Relaxed surfaces of Y6Fe3Ni (R-3m)

Miller indices refer to the conventional cell with roughly a = 8.0 Å, c = 27.9 Å. A slab's termination, or an adsorbate's site, needn't be the most stable one. Unless it was free, the lattice is the bulk crystal's, which may come from another functional.

A (0001) slab (12 Fe, 4 Ni and 24 Y atoms, net moment 1.9 μB), relaxed in r2SCAN with the first 16 atoms held:
40
Lattice="7.6744 0 0 -3.8372 6.6462 0 0 0 32.2501" pbc="T T F"
Y 0 0 14.611
Y 3.837 0 14.611
Y -1.919 3.323 14.611
Y 1.919 3.323 14.611
Y 0 2.221 17.639
Y -1.914 5.536 17.639
Y 1.914 5.536 17.639
Y 3.837 2.215 17.653
Ni 0 0 19.549
Fe 3.837 0.001 19.568
Fe 1.919 1.108 19.643
Fe 5.755 1.108 19.643
Fe -1.919 3.323 19.568
Fe 1.919 3.323 19.568
Fe 3.837 4.43 19.643
Ni 0 4.431 19.662
Y 1.906 1.101 7.76
Y 5.768 1.101 7.76
Y 0 4.431 7.77
Y 3.837 4.445 7.76
Fe 0 2.207 9.532
Ni 3.837 2.215 9.546
Fe -1.926 5.543 9.532
Fe 1.926 5.543 9.532
Fe 3.837 0.004 9.68
Fe 1.922 3.321 9.68
Fe 5.752 3.321 9.68
Ni 0 0 9.777
Y 1.929 1.114 11.616
Y 5.746 1.114 11.616
Y 0 4.431 11.579
Y 3.837 4.419 11.616
Y 0 2.214 21.6
Y 3.837 2.215 21.577
Y -1.92 5.539 21.6
Y 1.92 5.539 21.6
Y 1.926 1.112 24.604
Y 5.749 1.112 24.604
Y 0 4.431 24.592
Y 3.837 4.423 24.604
